Relaxed structures from a DFT study of the aqueous equilibrium [TaO(OH)3(H2O)2] + HNO2 ⇌ [Ta(NO2)(OH)4(H2O)] + H2O; ligand, in any protonation state: nitrite

They can include metastable forms and fragments. Learned potentials proposed many of the starting structures.

A dissolved species (6 H, 1 N, 7 O and 1 Ta atoms, singlet), relaxed in B3LYP-D4 in a continuum of water:
15
pbc="F F F"
Ta -0.453 -0.55 0.074
O 3.479 0.338 -1.098
N 2.536 0.141 -0.361
O 1.411 -0.071 -0.972
O -2.109 -0.529 1.048
O -1.114 0.089 -1.627
O -0.377 1.688 0.501
O 0.745 -0.602 1.59
O -0.426 -2.424 -0.302
H -0.641 0.589 -2.308
H -1.063 2.248 0.101
H -0.83 -2.824 -1.089
H 1.668 -0.296 1.548
H -2.533 0.235 1.468
H -0.292 1.967 1.428

A dissolved species (4 H, 1 N, 6 O and 1 Ta atoms, singlet), relaxed in B3LYP-D4 in a continuum of water:
12
pbc="F F F"
Ta 0.177 0.081 0.365
O 0.547 -0.401 -1.927
N -0.452 -1.138 -2.089
O -1.116 -1.251 -1.025
O -1.014 1.374 -0.376
O 1.025 -1.615 0.597
O -0.626 0.06 2.104
O 1.75 1.145 0.476
H -1.727 1.419 -1.028
H 0.92 -2.516 0.257
H -1.255 0.748 2.376
H 1.77 2.094 0.269

A dissolved species (6 H, 1 N, 7 O and 1 Ta atoms, singlet), relaxed in B3LYP-D4 in a continuum of water:
15
pbc="F F F"
Ta -0.722 0.059 0.298
O 2.735 -2.281 -0.143
N 1.672 -1.77 -0.427
O 1.207 -0.96 0.475
O 0.176 1.165 1.606
O -2.165 1.251 -0.124
O 0.487 1.353 -1.151
O -0.87 -1.088 -1.252
O -1.668 -1.086 1.502
H 1.11 1.161 1.861
H -2.157 1.997 -0.743
H 0.785 0.931 -1.975
H 1.253 1.831 -0.793
H -0.133 -1.622 -1.595
H -1.711 -0.943 2.461

A dissolved species (6 H, 1 N, 7 O and 1 Ta atoms, singlet), relaxed in B3LYP-D4 in a continuum of water:
15
pbc="F F F"
Ta -0.106 0.326 -0.25
O -1.606 -1.081 -1.411
N -1.503 -2.114 -0.706
O -0.696 -1.938 0.238
O 1.004 -0.407 1.616
O 1.244 -0.672 -1.212
O -0.759 1.411 -1.692
O 0.984 1.823 0.34
O -1.601 0.532 0.964
H -1.939 -0.103 1.612
H 1.524 -1.59 -1.088
H 1.791 0.121 1.836
H -0.446 2.303 -1.905
H 1.289 -1.337 1.623
H 0.82 2.727 0.035

A dissolved species with 12 outer waters (30 H, 1 N, 19 O and 1 Ta atoms, singlet), relaxed in B3LYP-D4 in a continuum of water:
51
pbc="F F F"
Ta -1.324 -1 -0.391
O 2.265 -3.31 -0.022
N 1.332 -2.772 -0.591
O 0.464 -2.233 0.191
O -0.384 0.166 0.899
O -2.626 0.287 -0.895
O 0.161 -0.058 -1.752
O -1.506 -2.209 -1.866
O -2.347 -1.971 0.882
H 0.588 0.117 1.046
H -2.52 1.224 -1.223
H -0.132 0.123 -2.683
H 0.736 0.697 -1.465
H -0.853 -2.617 -2.492
H -2.262 -1.921 1.881
O 1.65 -0.022 3.82
H 2.358 0.137 4.463
H 2.021 0.219 2.942
O 0.694 -2.564 3.069
H 0.702 -2.487 2.092
H 1.103 -1.728 3.385
O -0.904 3.617 3.058
H -0.933 2.663 3.318
H -0.138 3.982 3.526
O -0.465 2.877 0.426
H -0.58 3.296 1.311
H -0.529 1.908 0.611
O 1.138 -1.44 -5.292
H 0.546 -0.708 -5.007
H 2.036 -1.085 -5.205
O 1.736 1.985 -0.881
H 2.228 2.552 -1.493
H 1.062 2.555 -0.436
O -1.925 -1.844 3.505
H -1.784 -0.885 3.656
H -1 -2.191 3.433
O -2.264 2.834 -1.601
H -1.603 3 -0.881
H -1.767 2.922 -2.429
O 2.392 0.295 1.176
H 2.369 0.941 0.432
H 2.803 -0.506 0.816
O -0.987 0.878 3.485
H -0.093 0.649 3.82
H -0.908 0.653 2.527
O -0.657 0.437 -4.275
H -1.584 0.185 -4.415
H -0.603 1.367 -4.549
O 0.485 -3.283 -3.344
H 0.784 -2.637 -4.029
H 1.025 -3.095 -2.55

A dissolved species with 12 outer waters (30 H, 1 N, 19 O and 1 Ta atoms, singlet), relaxed in B3LYP-D4 in a continuum of water:
51
pbc="F F F"
Ta -1.113 -0.831 -0.943
O 1.092 -4.005 -2.675
N 0.256 -3.119 -2.578
O 0.192 -2.572 -1.418
O 0.195 -0.762 0.47
O -1.944 0.883 -0.724
O 0.443 0.251 -2.078
O -1.814 -1.275 -2.721
O -2.438 -1.811 0.022
H 1.143 -1.071 0.488
H -1.431 1.736 -0.617
H 0.157 0.947 -2.74
H 1.247 0.599 -1.595
H -1.363 -1.91 -3.304
H -2.649 -1.622 0.972
O -4.142 1.101 0.922
H -4.115 1.988 1.311
H -3.379 1.074 0.293
O 2.781 -1.38 0.468
H 2.996 -2.255 0.064
H 3.202 -1.341 1.363
O 2.917 1.637 2.965
H 2.007 1.632 2.569
H 3.447 2.191 2.372
O -0.391 2.068 -3.832
H -1.299 1.718 -4.024
H -0.534 2.917 -3.387
O 2.633 1.046 -0.785
H 2.379 1.653 -0.072
H 2.806 0.185 -0.33
O -1.481 1.023 3.83
H -1.082 0.631 4.622
H -2.024 0.302 3.432
O 0.407 1.559 1.909
H 0.341 0.722 1.388
H -0.257 1.435 2.633
O 3.866 -0.927 2.929
H 3.437 -1.402 3.657
H 3.529 0.004 2.993
O -0.536 3.067 -0.162
H 0.201 3.199 -0.777
H -0.134 2.632 0.634
O -2.762 0.792 -4.27
H -3.525 1.193 -3.829
H -2.511 0.024 -3.702
O 3.191 -3.833 -0.702
H 2.46 -3.938 -1.348
H 4.001 -3.913 -1.228
O -3.082 -0.828 2.489
H -3.588 -0.115 2.014
H -3.733 -1.297 3.033

A dissolved species with 12 outer waters (30 H, 1 N, 19 O and 1 Ta atoms, singlet), relaxed in B3LYP-D4 in a continuum of water:
51
pbc="F F F"
Ta -1.11 0.142 -1.379
O -2.734 -0.557 -2.93
N -3.007 -1.691 -2.464
O -2.334 -1.926 -1.434
O -0.434 -1.094 0.402
O 0.09 -0.981 -2.399
O -1.234 1.594 -2.637
O 0.27 1.234 -0.492
O -2.633 0.541 -0.264
H -3.185 -0.07 0.29
H 0.399 -1.913 -2.226
H 0.537 -0.975 0.6
H -0.541 2.286 -2.669
H -0.596 -2.075 0.361
H 0.625 1.946 -1.074
O 0.411 2.719 1.757
H 0.368 2.118 0.972
H -0.53 2.734 2.042
O 2.113 -0.374 0.765
H 2.149 0.002 1.679
H 1.745 0.353 0.217
O 1.768 4.482 -0.013
H 2.68 4.539 0.309
H 1.289 3.966 0.674
O -2.3 2.121 2.159
H -2.436 1.809 1.241
H -2.103 1.285 2.63
O 1.065 -3.408 -1.833
H 0.475 -3.687 -1.105
H 1.898 -3.111 -1.392
O 1.93 0.923 3.181
H 1.348 1.615 2.778
H 1.357 0.443 3.799
O 2.4 0.608 -2.998
H 3.1 0.29 -2.407
H 1.625 0.04 -2.791
O 3.337 -2.355 -0.683
H 3.848 -2.937 -0.102
H 2.982 -1.647 -0.096
O -0.916 -3.733 0.158
H -1.095 -4.317 0.911
H -1.754 -3.653 -0.332
O 1.174 3.062 -2.325
H 1.829 2.373 -2.572
H 1.555 3.606 -1.595
O -1.685 -0.545 2.87
H -1.281 -1.039 3.599
H -1.143 -0.741 2.074
O -4.005 -1.038 1.461
H -3.265 -1.005 2.109
H -4.05 -1.963 1.176

A dissolved species with 12 outer waters (30 H, 1 N, 19 O and 1 Ta atoms, singlet), relaxed in B3LYP-D4 in a continuum of water:
51
pbc="F F F"
Ta -0.102 0.842 -1.16
O -1.557 0.605 -2.955
N -2.026 -0.554 -2.806
O -1.548 -1.106 -1.793
O 0.192 -0.707 0.324
O 1.093 -0.224 -2.234
O -0.076 2.547 -2.085
O 1.284 1.675 -0.002
O -1.692 1.119 -0.099
H -2.056 0.458 0.529
H 1.147 -1.201 -2.261
H 0.998 -1.269 0.469
H 0.404 3.322 -1.717
H -0.536 -0.886 0.992
H 1.509 2.613 -0.198
O 1.346 4.361 -0.602
H 2.145 4.893 -0.735
H 0.962 4.629 0.273
O -1.165 0.55 4.008
H -0.491 1.089 3.527
H -0.664 0.067 4.682
O -2.976 -3.374 1.699
H -2.433 -4.028 2.164
H -2.811 -3.539 0.734
O -1.93 -0.862 1.806
H -1.748 -0.49 2.702
H -2.329 -1.763 1.893
O -2.583 -3.671 -0.984
H -1.878 -4.317 -1.218
H -2.25 -2.807 -1.301
O 0.169 4.728 1.817
H 0.582 5.353 2.432
H 0.335 3.836 2.204
O -0.492 -5.421 -1.697
H -0.228 -5.995 -0.963
H 0.183 -4.705 -1.716
O 0.95 -3.028 -1.734
H 0.109 -2.678 -1.397
H 1.573 -2.886 -0.987
O 2.449 -2.124 0.448
H 2.692 -2.57 1.273
H 3.02 -1.311 0.387
O 0.668 2.099 2.619
H 0.886 1.827 1.689
H 1.514 2.07 3.091
O 3.642 0.274 0.169
H 2.811 0.81 0.126
H 4.115 0.603 0.949
O -1.318 3.534 -4.373
H -0.891 3.164 -3.567
H -0.998 4.446 -4.421
